Relaxed point defects in CdAlAsSe (R3m)

Each is one defect in a periodic cell, named by the atoms that it adds and removes. Nearby atoms may have rearranged, and its site needn't be the most stable one. Unless it was free, the lattice is the bulk crystal's, which may come from another functional.

As in place of one Se atom (Al23As24Cd23Se22, charge +1, atomic moments summing to 1.2 μB), loosely relaxed in r2SCAN+rVV10:
92
Lattice="0 2.3696 13.7717 12.3129 -2.3696 6.8859 10.2607 10.6633 0" pbc="T T T"
As 4.105 -0.002 2.595
As 6.165 3.554 2.6
As 8.208 7.108 2.643
As 12.319 7.103 2.609
As 10.256 10.671 2.602
Al 4.113 2.368 3.314
Al 8.213 2.371 3.325
Al 6.15 5.917 3.333
Al 10.267 5.921 3.337
Al 12.31 9.481 3.314
Se 10.248 -1.16 5.728
Se 4.121 2.379 5.724
Se 8.208 2.377 5.74
Se 12.328 2.363 5.731
Se 6.157 5.925 5.745
Se 10.281 5.906 5.746
Se 14.393 5.927 5.729
Se 8.214 9.487 5.748
Se 12.315 9.474 5.725
Se 16.415 9.482 5.736
Cd 2.066 1.186 6.866
Cd 6.156 1.185 6.905
Cd 10.265 1.212 6.906
Cd 14.371 1.164 6.894
Cd 4.108 4.735 6.907
Cd 8.212 4.747 6.908
Cd 12.341 4.734 6.895
Cd 16.448 4.743 6.893
Cd 22.507 8.249 6.895
Cd 10.267 8.285 6.881
Cd 14.363 8.297 6.896
Cd 18.463 8.307 6.904
As 2.078 1.197 9.449
As 6.158 1.187 9.497
As 10.256 1.186 9.491
As 14.372 1.182 9.483
As 4.104 4.741 9.498
As 8.212 4.741 9.501
As 12.318 4.732 9.483
As 16.425 4.741 9.483
As 10.274 8.284 9.469
As 14.373 8.292 9.484
As 18.475 8.29 9.493
Al 8.206 -0.004 10.208
Al 12.316 0.011 10.204
Al 2.05 3.554 10.207
Al 6.155 3.557 10.213
Al 10.267 3.556 10.214
Al 14.375 3.554 10.2
Al 8.218 7.12 10.204
Al 12.327 7.106 10.194
Al 16.422 7.109 10.207
Al 20.525 7.115 10.225
Al 10.287 10.673 10.154
Al 14.367 10.659 10.204
Se 8.183 0.007 12.621
Se 12.312 0 12.614
Se 2.016 3.523 12.623
Se 14.372 3.546 12.613
Se 6.152 3.569 12.625
Se 10.261 3.552 12.625
Se 8.237 7.144 12.621
Se 12.326 7.081 12.61
Se 16.423 7.115 12.62
Se 14.316 10.645 12.623
As 10.272 10.671 12.569
Cd 4.097 2.368 13.777
Cd 8.203 2.375 13.784
Cd 12.318 2.367 13.78
Cd 6.18 5.943 13.783
Cd 10.265 5.916 13.79
Cd 14.39 5.907 13.789
Cd 18.474 5.928 13.788
Cd 12.243 9.436 13.785
Cd 8.267 9.507 13.838
Cd 16.397 9.479 13.788
Cd 20.51 9.491 13.773
As 8.208 2.372 16.372
As 12.319 2.372 16.368
As 10.261 5.927 16.379
As 14.365 5.917 16.374
As 18.471 5.919 16.377
As 16.425 9.483 16.381
As 20.52 9.491 16.361
Al 6.158 1.192 17.096
Al 10.267 1.197 17.084
Al 12.312 4.738 17.09
Al 16.419 4.739 17.1
Al 14.38 8.284 17.089
Al 18.483 8.288 17.089
Se 16.423 4.736 19.512
Se 18.52 8.302 19.507

As in place of one Se atom (Al23As24Cd23Se22, atomic moments summing to 0.6 μB), relaxed in r2SCAN+rVV10:
92
Lattice="0 2.3696 13.7717 12.3129 -2.3696 6.8859 10.2607 10.6633 0" pbc="T T T"
As 4.103 -0.004 2.595
As 6.161 3.554 2.601
As 8.205 7.097 2.602
As 12.304 7.11 2.641
As 10.266 10.68 2.595
Al 4.109 2.365 3.312
Al 8.209 2.364 3.32
Al 6.157 5.923 3.323
Al 10.244 5.917 3.338
Al 12.302 9.492 3.327
Se 10.309 -1.19 5.746
Se 4.122 2.378 5.724
Se 8.215 2.366 5.733
Se 12.317 2.385 5.73
Se 6.164 5.932 5.736
Se 10.276 5.906 5.744
Se 14.401 5.93 5.733
Se 8.215 9.488 5.717
Se 12.323 9.485 5.738
Se 16.438 9.477 5.732
Cd 2.064 1.201 6.876
Cd 6.162 1.183 6.903
Cd 10.274 1.189 6.898
Cd 14.382 1.232 6.905
Cd 4.112 4.745 6.896
Cd 8.212 4.738 6.899
Cd 12.35 4.748 6.902
Cd 16.479 4.767 6.896
Cd 10.262 8.287 6.872
Cd 14.377 8.302 6.894
Cd 18.5 8.296 6.889
As 2.059 1.193 9.463
As 6.151 1.181 9.495
As 10.258 1.183 9.489
As 14.371 1.187 9.493
As 4.109 4.746 9.483
As 8.209 4.73 9.486
As 12.32 4.736 9.493
As 16.422 4.742 9.488
As 10.259 8.281 9.459
As 14.366 8.29 9.484
As 18.475 8.293 9.483
Al 8.202 -0.006 10.205
Al 12.311 0.002 10.206
Al 6.151 3.549 10.207
Al 10.26 3.549 10.203
Al 2.057 3.556 10.202
Al 14.37 3.554 10.209
Al 8.21 7.1 10.201
Al 12.305 7.11 10.192
Al 16.42 7.11 10.201
Al 20.53 7.104 10.187
Al 10.274 10.653 10.181
Al 14.349 10.659 10.2
Se 8.179 0.003 12.62
Se 12.311 0.012 12.618
Se 6.15 3.53 12.62
Se 10.27 3.548 12.616
Se 2.087 3.615 12.611
Se 14.369 3.572 12.623
Se 8.186 7.063 12.611
Se 12.291 7.141 12.612
Se 16.417 7.125 12.615
Se 14.29 10.645 12.619
As 10.224 10.709 12.581
Cd 4.089 2.355 13.772
Cd 8.217 2.375 13.786
Cd 12.321 2.376 13.789
Cd 6.136 5.902 13.785
Cd 10.254 5.92 13.776
Cd 14.359 5.948 13.775
Cd 18.479 5.938 13.776
Cd 8.344 9.425 13.776
Cd 12.224 9.487 13.836
Cd 16.377 9.493 13.783
Cd 20.51 9.49 13.766
Cd 10.357 12.992 13.766
As 8.216 2.365 16.378
As 12.317 2.372 16.376
As 10.26 5.924 16.369
As 14.364 5.925 16.367
As 18.478 5.927 16.368
As 16.423 9.48 16.376
As 20.518 9.486 16.356
Al 6.156 1.186 17.091
Al 10.27 1.181 17.105
Al 12.309 4.739 17.089
Al 16.422 4.744 17.085
Al 14.375 8.288 17.093
Al 18.483 8.289 17.101
Se 16.432 4.771 19.498
Se 18.549 8.286 19.515
